Relaxed structures from a DFT study of the 30° Shockley partial in SiC (F-43m)

They can include metastable forms and reference structures, such as a clean host or a free molecule. Learned potentials proposed many of the starting structures, and made any amorphous part.

A clean dipole's atoms and cell (142 C and 142 Si atoms), relaxed in r2SCAN:
284
Lattice="16.4824 -15.0863 0.7463 15.4723 15.0863 -0.9463 0 0 6.1609" pbc="T T T"
Si 20.849 7.895 -0.451
Si 19.11 5.358 -0.359
C 19.087 7.24 -0.385
Si 10.189 7.801 -0.394
C 10.2 9.699 -0.388
C 20.851 9.772 -0.431
C 17.35 4.711 -0.312
Si 13.765 5.293 -0.315
C 13.751 7.186 -0.34
Si 15.529 7.832 -0.338
C 15.534 9.721 -0.328
Si 11.981 10.344 -0.336
Si 17.311 10.361 -0.345
C 17.336 12.247 -0.297
Si 13.795 12.874 -0.264
C 21.047 2.245 -0.24
Si 17.42 2.828 -0.238
C 19.392 -0.284 -0.058
Si 19.492 -2.175 0.035
C 12.404 -2.849 0.091
Si 23.1 -4.729 0.207
C 23.094 -2.817 0.162
C 10.662 -5.304 0.265
Si 8.924 -2.068 0.3
Si 7.156 -4.684 0.437
Si 24.883 -2.291 0.374
C 7.168 -2.802 0.487
C 28.488 -2.847 0.459
Si 3.642 -2.197 0.626
C 30.356 -0.319 0.571
Si 28.593 0.327 0.601
C 24.804 -0.254 0.662
C 28.696 2.219 0.719
C 3.722 -0.313 0.756
Si 7.319 0.209 0.821
Si 1.96 0.317 0.776
Si 25.136 2.923 0.759
Si 3.859 2.827 0.886
C 25.251 4.791 0.885
C 23.529 -0.069 1.028
C 7.476 2.114 0.957
Si 5.706 5.307 0.984
C 9.296 4.604 1.126
Si 21.748 5.416 1.056
C 21.73 7.284 1.068
Si 19.966 10.38 1.134
Si 9.285 2.687 1.154
C 14.678 4.684 1.237
C 20.006 4.738 1.173
Si 11.077 5.26 1.183
Si 16.45 5.329 1.226
C 11.079 7.163 1.161
C 16.424 7.213 1.2
Si 12.858 7.813 1.195
Si 18.195 7.856 1.167
C 12.867 9.71 1.206
C 18.196 9.738 1.181
Si 14.648 10.348 1.22
C 12.966 2.153 1.289
C 18.328 2.211 1.309
Si 14.743 2.803 1.3
Si 20.076 2.856 1.25
C 14.675 12.238 1.266
Si 16.46 12.878 1.263
C 11.377 -0.381 1.428
C 16.701 -0.311 1.448
C 22.243 -0.232 1.401
Si 13.116 0.284 1.408
Si 18.464 0.328 1.434
C 18.542 -12.879 1.611
Si 15.002 -12.248 1.639
Si 15.085 -4.711 1.648
C 15.047 -2.83 1.58
C 20.412 -2.79 1.618
Si 11.515 -2.239 1.628
Si 16.807 -2.192 1.558
C 15.064 -10.361 1.685
C 20.39 -10.375 1.679
Si 16.842 -9.734 1.669
C 22.207 -7.882 1.734
C 16.866 -7.845 1.678
Si 13.329 -7.217 1.72
Si 18.645 -7.219 1.679
C 13.32 -5.341 1.697
C 18.647 -5.324 1.654
Si 20.428 -4.705 1.678
Si 22.21 -2.255 1.68
Si 11.55 -9.702 1.761
C 11.555 -7.82 1.786
Si 23.994 -7.267 1.801
C 24.002 -5.36 1.779
Si 9.771 -4.676 1.827
C 9.753 -2.795 1.809
Si 8.027 -7.181 1.922
C 8.019 -5.312 1.949
Si 25.789 -4.737 1.883
C 25.799 -2.831 1.924
Si 27.592 -2.192 1.999
C 4.511 -2.831 2.135
Si 6.282 -2.203 2.081
C 27.664 -0.292 2.091
Si 31.246 0.313 2.128
C 1.059 -0.317 2.303
C 6.377 -0.339 2.319
Si 4.63 0.317 2.321
Si 25.897 0.373 2.268
C 25.979 2.257 2.295
Si 27.797 2.858 2.257
C 4.748 2.196 2.424
Si 6.565 2.762 2.49
C 6.599 4.66 2.536
Si 24.406 5.416 2.466
C 22.635 4.81 2.562
Si 8.396 5.259 2.636
C 8.405 7.169 2.617
Si 20.85 7.894 2.627
C 11.98 4.631 2.742
Si 19.115 5.357 2.719
C 13.751 7.185 2.741
C 19.087 7.239 2.698
Si 10.187 7.805 2.685
Si 15.529 7.832 2.742
C 10.195 9.711 2.69
C 20.851 9.771 2.652
Si 11.978 10.349 2.744
Si 17.311 10.361 2.736
C 10.207 2.037 2.753
C 20.942 2.22 2.792
Si 12.021 2.733 2.8
Si 17.432 2.83 2.842
C 17.354 4.712 2.771
Si 13.765 5.292 2.765
C 15.535 9.72 2.753
C 17.338 12.246 2.783
Si 13.787 12.874 2.817
Si 10.418 0.13 2.935
C 15.666 2.189 2.861
Si 22.567 3.003 2.862
C 14.034 -0.332 2.977
C 19.418 -0.289 2.966
Si 15.793 0.308 2.964
Si 21.216 0.348 3.048
C 17.717 -2.815 3.116
Si 14.151 -2.208 3.108
Si 19.491 -2.176 3.134
C 15.873 -12.881 3.166
Si 17.662 -12.252 3.161
C 17.719 -10.365 3.204
Si 14.188 -9.731 3.236
Si 19.505 -9.742 3.218
C 19.53 -7.852 3.226
Si 15.981 -7.22 3.219
C 15.977 -5.334 3.192
C 21.324 -5.339 3.237
Si 12.435 -4.719 3.243
Si 17.748 -4.702 3.183
C 12.404 -2.85 3.172
C 12.411 -10.343 3.279
C 14.208 -7.847 3.251
Si 10.678 -7.186 3.347
Si 21.317 -7.237 3.26
C 10.66 -5.308 3.345
Si 23.11 -4.709 3.297
C 23.119 -2.802 3.254
C 8.909 -7.802 3.435
Si 8.923 -2.066 3.381
Si 7.155 -4.683 3.517
C 28.476 -2.84 3.538
Si 24.924 -2.135 3.477
C 7.167 -2.802 3.568
Si 3.643 -2.197 3.706
C 25.134 -0.359 3.683
C 30.328 -0.317 3.654
Si 28.55 0.317 3.687
C 3.725 -0.313 3.836
C 28.66 2.213 3.787
Si 7.319 0.207 3.901
Si 1.964 0.317 3.856
Si 25.212 2.919 3.913
C 7.476 2.113 4.037
Si 3.86 2.827 3.967
C 25.284 4.803 3.973
C 23.537 2.384 4.141
Si 5.706 5.307 4.065
C 21.736 7.277 4.147
Si 9.285 2.687 4.235
C 9.296 4.604 4.207
Si 21.756 5.408 4.173
C 11.079 7.164 4.239
Si 18.194 7.857 4.247
Si 19.965 10.382 4.214
C 14.677 4.684 4.317
C 20.013 4.737 4.257
Si 11.077 5.261 4.263
Si 16.448 5.329 4.306
C 16.424 7.213 4.28
Si 12.857 7.814 4.275
C 12.867 9.711 4.284
C 18.195 9.739 4.262
Si 14.648 10.348 4.299
C 14.675 12.238 4.343
Si 16.46 12.878 4.341
C 12.964 2.153 4.368
C 18.346 2.208 4.406
Si 14.741 2.803 4.379
Si 20.094 2.859 4.364
C 11.374 -0.382 4.509
C 16.721 -0.31 4.525
C 21.986 -0.325 4.538
Si 13.113 0.284 4.489
Si 18.492 0.324 4.507
Si 16.812 -2.193 4.638
C 18.545 -12.879 4.692
Si 14.987 -12.253 4.713
Si 16.837 -9.738 4.749
C 18.637 -5.34 4.733
Si 15.088 -4.708 4.729
C 15.051 -2.827 4.661
C 20.394 -2.833 4.697
Si 11.514 -2.239 4.708
Si 22.167 -2.119 4.713
C 15.056 -10.366 4.765
C 20.39 -10.374 4.76
Si 11.56 -9.689 4.845
C 16.861 -7.852 4.758
C 22.206 -7.882 4.815
Si 13.333 -7.211 4.801
Si 18.639 -7.224 4.759
C 13.324 -5.336 4.778
Si 20.415 -4.708 4.755
C 11.564 -7.81 4.868
Si 23.993 -7.27 4.881
C 24.002 -5.365 4.86
Si 9.771 -4.676 4.907
C 9.753 -2.796 4.888
Si 8.03 -7.18 5.001
C 8.019 -5.312 5.028
Si 25.788 -4.748 4.972
C 25.8 -2.854 5.021
Si 27.591 -2.2 5.091
C 4.511 -2.83 5.216
Si 6.282 -2.203 5.162
C 27.649 -0.306 5.246
Si 25.863 0.346 5.164
Si 31.248 0.314 5.205
C 1.06 -0.316 5.377
C 6.377 -0.339 5.401
Si 4.63 0.317 5.402
C 26.059 2.222 5.414
Si 27.827 2.848 5.368
C 4.748 2.196 5.505
Si 24.396 5.437 5.537
Si 6.565 2.762 5.571
C 6.599 4.659 5.617
Si 22.805 2.919 5.701
C 22.644 4.808 5.687
Si 8.396 5.26 5.717
C 8.405 7.168 5.698
C 10.207 2.037 5.834
C 11.98 4.632 5.823
Si 21.155 0.37 5.946
C 15.658 2.187 5.938
Si 12.022 2.733 5.88
Si 10.418 0.13 6.016
Si 15.795 0.308 6.043
C 14.035 -0.332 6.053
C 15.867 -12.88 6.241
Si 17.659 -12.252 6.238
C 17.718 -2.814 6.201
Si 14.151 -2.208 6.188
C 17.718 -10.366 6.283
Si 14.189 -9.732 6.32
Si 19.504 -9.743 6.298
C 19.528 -7.853 6.306
C 14.209 -7.847 6.332
Si 15.981 -7.22 6.3
Si 21.314 -7.241 6.341
C 15.977 -5.334 6.274
C 21.317 -5.343 6.316
Si 12.435 -4.717 6.323
Si 17.749 -4.702 6.261
C 12.414 -10.347 6.364
Si 10.679 -7.181 6.426
C 8.912 -7.788 6.515
